Relaxed structures: RbAg2Cl3

In RbAg2Cl3, every Rb atom was replaced by Na, K or Cs. Each began in the structure of RbAg2Cl3, and the atoms and the lattice relaxed within its symmetry.

RbAg2Cl3 (Immm), relaxed in r2SCAN (our DFT code):
{"group": "Immm", "cell": {"a": 4.205, "b": 5.532, "c": 13.79}, "sites": [["Ag", "4i", 0, 0, 0.3124], ["Cl", "2c", 0, 0, 0.5], ["Cl", "4j", 0, 0.5, 0.3069], ["Rb", "2a", 0, 0, 0]]}

RbAg2Cl3 (Immm), relaxed in LDA (VASP):
{"group": "Immm", "cell": {"a": 4.077, "b": 5.351, "c": 13.27}, "sites": [["Ag", "4i", 0, 0, 0.3123], ["Cl", "2c", 0, 0, 0.5], ["Cl", "4j", 0, 0.5, 0.3057], ["Rb", "2a", 0, 0, 0]]}

RbAg2Cl3 (Immm), relaxed in GAM (VASP):
{"group": "Immm", "cell": {"a": 4.295, "b": 5.727, "c": 14.162}, "sites": [["Ag", "4i", 0, 0, 0.3121], ["Cl", "2c", 0, 0, 0.5], ["Cl", "4j", 0, 0.5, 0.3103], ["Rb", "2a", 0, 0, 0]]}

NaAg2Cl3 (Immm), unstable to distortion according to a learned potential, relaxed in PBEsol (our DFT code):
{"group": "Immm", "cell": {"a": 3.699, "b": 5.45, "c": 13.338}, "sites": [["Ag", "4i", 0, 0, 0.3126], ["Cl", "2c", 0, 0, 0.5], ["Cl", "4j", 0, 0.5, 0.3284], ["Na", "2a", 0, 0, 0]]}

NaAg2Cl3 (Immm), unstable to distortion according to a learned potential, relaxed in LDA (VASP):
{"group": "Immm", "cell": {"a": 3.555, "b": 5.32, "c": 13.277}, "sites": [["Ag", "4i", 0, 0, 0.3139], ["Cl", "2c", 0, 0, 0.5], ["Cl", "4j", 0, 0.5, 0.3299], ["Na", "2a", 0, 0, 0]]}

NaAg2Cl3 (Immm), unstable to distortion according to a learned potential, relaxed in GAM (VASP):
{"group": "Immm", "cell": {"a": 3.907, "b": 5.934, "c": 13.417}, "sites": [["Ag", "4i", 0, 0, 0.3089], ["Cl", "2c", 0, 0, 0.5], ["Cl", "4j", 0, 0.5, 0.3342], ["Na", "2a", 0, 0, 0]]}

KAg2Cl3 (Immm), relaxed in r2SCAN (our DFT code):
{"group": "Immm", "cell": {"a": 3.997, "b": 5.482, "c": 13.905}, "sites": [["Ag", "4i", 0, 0, 0.3141], ["Cl", "2c", 0, 0, 0.5], ["Cl", "4j", 0, 0.5, 0.3155], ["K", "2a", 0, 0, 0]]}

KAg2Cl3 (Immm), relaxed in PBEsol (our DFT code):
{"group": "Immm", "cell": {"a": 4.039, "b": 5.428, "c": 13.504}, "sites": [["Ag", "4i", 0, 0, 0.3127], ["Cl", "2c", 0, 0, 0.5], ["Cl", "4j", 0, 0.5, 0.3115], ["K", "2a", 0, 0, 0]]}

KAg2Cl3 (Immm), relaxed in LDA (VASP):
{"group": "Immm", "cell": {"a": 3.854, "b": 5.303, "c": 13.459}, "sites": [["Ag", "4i", 0, 0, 0.3149], ["Cl", "2c", 0, 0, 0.5], ["Cl", "4j", 0, 0.5, 0.3144], ["K", "2a", 0, 0, 0]]}

KAg2Cl3 (Immm), relaxed in GAM (VASP):
{"group": "Immm", "cell": {"a": 4.152, "b": 5.718, "c": 14.099}, "sites": [["Ag", "4i", 0, 0, 0.3125], ["Cl", "2c", 0, 0, 0.5], ["Cl", "4j", 0, 0.5, 0.3174], ["K", "2a", 0, 0, 0]]}

CsAg2Cl3 (Immm), relaxed in PBEsol (our DFT code):
{"group": "Immm", "cell": {"a": 4.443, "b": 5.509, "c": 13.262}, "sites": [["Ag", "4i", 0, 0, 0.3089], ["Cl", "2c", 0, 0, 0.5], ["Cl", "4j", 0, 0.5, 0.2911], ["Cs", "2a", 0, 0, 0]]}

CsAg2Cl3 (Immm), relaxed in LDA (VASP):
{"group": "Immm", "cell": {"a": 4.335, "b": 5.402, "c": 13.049}, "sites": [["Ag", "4i", 0, 0, 0.3092], ["Cl", "2c", 0, 0, 0.5], ["Cl", "4j", 0, 0.5, 0.2932], ["Cs", "2a", 0, 0, 0]]}

CsAg2Cl3 (Immm), relaxed in GAM (VASP):
{"group": "Immm", "cell": {"a": 4.528, "b": 5.788, "c": 14.143}, "sites": [["Ag", "4i", 0, 0, 0.311], ["Cl", "2c", 0, 0, 0.5], ["Cl", "4j", 0, 0.5, 0.2987], ["Cs", "2a", 0, 0, 0]]}

CsAg2Cl3 (Immm), held on the lattice of RbAg2Cl3, relaxed in r2SCAN (our DFT code):
{"group": "Immm", "cell": {"a": 4.205, "b": 5.533, "c": 13.789}, "sites": [["Ag", "4i", 0, 0, 0.3144], ["Cl", "2c", 0, 0, 0.5], ["Cl", "4j", 0, 0.5, 0.2998], ["Cs", "2a", 0, 0, 0]]}

CsAg2Cl3 (Immm), held on the lattice of RbAg2Cl3, relaxed in PBEsol (our DFT code):
{"group": "Immm", "cell": {"a": 4.227, "b": 5.465, "c": 13.399}, "sites": [["Ag", "4i", 0, 0, 0.3126], ["Cl", "2c", 0, 0, 0.5], ["Cl", "4j", 0, 0.5, 0.2969], ["Cs", "2a", 0, 0, 0]]}

CsAg2Cl3 (Immm), held on the lattice of RbAg2Cl3, relaxed in LDA (VASP):
{"group": "Immm", "cell": {"a": 4.077, "b": 5.351, "c": 13.27}, "sites": [["Ag", "4i", 0, 0, 0.3144], ["Cl", "2c", 0, 0, 0.5], ["Cl", "4j", 0, 0.5, 0.299], ["Cs", "2a", 0, 0, 0]]}

CsAg2Cl3 (Immm), held on the lattice of RbAg2Cl3, relaxed in GAM (VASP):
{"group": "Immm", "cell": {"a": 4.295, "b": 5.726, "c": 14.162}, "sites": [["Ag", "4i", 0, 0, 0.3143], ["Cl", "2c", 0, 0, 0.5], ["Cl", "4j", 0, 0.5, 0.3026], ["Cs", "2a", 0, 0, 0]]}
